Relaxed surfaces of Cd2Te3MgLi3Br3 (Pmn21)

Miller indices refer to the conventional cell with roughly a = 4.5 Å, b = 25.7 Å, c = 6.3 Å. A slab's termination, or an adsorbate's site, needn't be the most stable one. Unless it was free, the lattice is the bulk crystal's, which may come from another functional.

A (010) slab (6 Br, 4 Cd, 6 Li, 2 Mg and 6 Te atoms), relaxed in r2SCAN with the first 14 atoms held:
24
Lattice="4.4981 0 0 0 6.215 0 0 0 38.672" pbc="T T F"
Br 2.249 4.497 13.101
Li 0 5.913 13.197
Li 2.249 2.917 15.13
Br 0 1.464 15.158
Te 2.249 4.693 17.205
Mg 0 0.037 17.4
Te 0 1.624 19.667
Cd 2.249 3.317 19.656
Cd 0 0.181 22.094
Te 2.249 4.732 22.095
Te 0 1.625 24.516
Cd 2.249 3.289 24.518
Te 2.249 4.731 26.945
Cd 0 0.21 26.956
Br 0 1.368 7.283
Li 2.249 2.429 7.6
Br 2.249 4.435 9.15
Li 0 5.89 9.159
Br 0 1.34 11.205
Li 2.249 2.809 11.181
Mg 2.249 3.132 29.214
Te 0 1.593 29.412
Li 0 5.652 31.015
Br 2.249 4.594 31.366

A (010) slab (6 Br, 4 Cd, 6 Li, 2 Mg and 6 Te atoms), relaxed in r2SCAN:
24
Lattice="4.4981 0 0 0 6.215 0 0 0 38.6893" pbc="T T F"
Br 0 1.403 7.306
Li 2.249 2.463 7.598
Br 2.249 4.498 9.1
Li 0 5.907 9.165
Br 0 1.487 11.191
Li 2.249 2.955 11.193
Te 2.249 4.736 13.249
Mg 0 0.08 13.434
Te 0 1.661 15.704
Cd 2.249 3.356 15.698
Cd 0 0.222 18.131
Te 2.249 4.771 18.135
Te 0 1.664 20.554
Cd 2.249 3.33 20.558
Cd 0 0.248 22.992
Te 2.249 4.769 22.985
Mg 2.249 3.187 25.255
Te 0 1.628 25.44
Br 2.249 4.595 27.499
Li 0 6.062 27.496
Li 2.249 2.799 29.524
Br 0 1.391 29.589
Li 0 5.571 31.092
Br 2.249 4.511 31.383

A (162) slab (30 Br, 20 Cd, 30 Li, 10 Mg and 30 Te atoms), relaxed in r2SCAN with the first 27 atoms held:
120
Lattice="10.9342 0 0 0.3366 30.3815 0 0 0 23.9534" pbc="T T F"
Cd 0.287 6.936 10.135
Te 4.77 9.771 10.143
Li 3.845 22.758 11.604
Li 11.021 18.074 11.731
Br 4.743 20.35 11.701
Li 7.398 20.491 11.652
Br 1.169 22.74 11.69
Te 8.555 25.102 11.706
Br 8.345 18.093 11.837
Mg 0.357 25.269 11.808
Li 7.314 13.369 11.929
Br 1.027 15.674 11.903
Li 3.704 15.776 11.867
Te 4.96 27.857 11.873
Te 1.008 0.217 11.996
Cd 7.773 27.79 11.966
Cd 3.804 0.169 12.074
Te 8.325 2.952 12.115
Li 10.994 11.009 12.136
Br 4.659 13.395 12.076
Cd 0.187 2.907 12.194
Te 4.708 5.694 12.237
Br 8.318 10.943 12.194
Cd 7.521 5.645 12.342
Mg 3.806 8.31 12.255
Te 1.07 8.48 12.35
Li 11.078 21.467 13.811
Te 1.006 0.165 7.156
Te 4.918 27.774 7.177
Te 8.342 2.915 7.251
Te 4.747 5.595 7.344
Br 8.396 25.346 7.48
Te 1.068 8.099 7.619
Te 8.368 10.919 7.637
Br 0.964 22.748 7.553
Br 8.193 17.977 7.749
Br 4.588 20.473 7.68
Br 0.909 15.637 7.845
Li 10.882 24.974 7.784
Br 4.595 13.417 7.915
Li 3.402 22.614 7.881
Li 7.011 20.097 7.992
Mg 7.455 27.641 8.026
Cd 3.95 30.261 7.997
Cd 10.953 2.583 8.066
Li 10.631 17.747 8.086
Cd 7.361 5.328 8.183
Li 7.06 13.174 8.198
Li 3.353 15.481 8.162
Cd 3.725 7.961 8.342
Mg 10.886 10.444 8.314
Br 8.319 21.596 9.542
Li 7.425 23.978 9.469
Br 4.779 24.067 9.505
Te 1.286 26.515 9.528
Mg 4.015 26.626 9.537
Li 10.954 21.612 9.565
Cd 0.608 29.268 9.563
Cd 7.551 1.696 9.653
Li 3.625 19.244 9.653
Br 0.982 19.258 9.659
Te 8.701 29.318 9.722
Te 4.737 1.633 9.813
Cd 3.99 4.41 9.77
Li 10.876 14.488 9.848
Br 4.619 16.923 9.794
Li 7.267 16.888 9.816
Te 1.165 4.266 9.934
Mg 7.517 9.713 9.902
Li 3.723 12.27 9.941
Br 8.268 14.573 9.941
Br 1.031 12.113 9.989
Te 8.407 7.057 10.068
Br 1.233 19.182 13.669
Li 3.841 19.154 13.789
Br 8.445 21.542 13.772
Te 4.852 23.923 13.846
Br 4.851 16.866 13.888
Li 7.497 16.874 13.946
Br 8.441 14.521 13.956
Li 3.761 12.079 14.134
Li 11.083 14.544 14.074
Mg 7.602 24.038 14.09
Te 1.218 26.535 14.126
Br 1.128 12.173 14.152
Cd 4.053 26.603 14.304
Te 8.551 29.256 14.257
Te 4.598 1.621 14.36
Br 4.698 9.609 14.377
Li 7.382 9.644 14.367
Cd 0.445 29.288 14.384
Cd 7.416 1.63 14.5
Te 1.011 4.323 14.506
Mg 0.126 6.978 14.497
Cd 3.847 4.402 14.679
Te 8.319 7.064 14.65
Li 3.639 15.426 15.575
Li 11.012 17.943 15.552
Li 7.361 20.174 15.599
Mg 3.542 22.385 15.622
Li 10.871 10.562 15.713
Li 7.271 13.114 15.682
Br 8.552 18.083 15.886
Br 4.857 20.228 15.917
Cd 10.978 24.706 15.853
Br 4.828 13.327 16.039
Br 1.228 15.812 15.954
Cd 7.371 27.443 15.975
Li 3.618 8.007 16.129
Br 8.479 11.032 16.146
Cd 3.788 30.179 16.083
Cd 10.735 2.482 16.195
Mg 7.107 5.223 16.284
Br 1.11 8.431 16.411
Te 1.003 22.207 16.377
Te 8.328 24.922 16.598
Te 4.753 27.686 16.796
Te 0.816 0 16.873
Te 8.112 2.757 16.971
Te 4.56 5.652 17.025
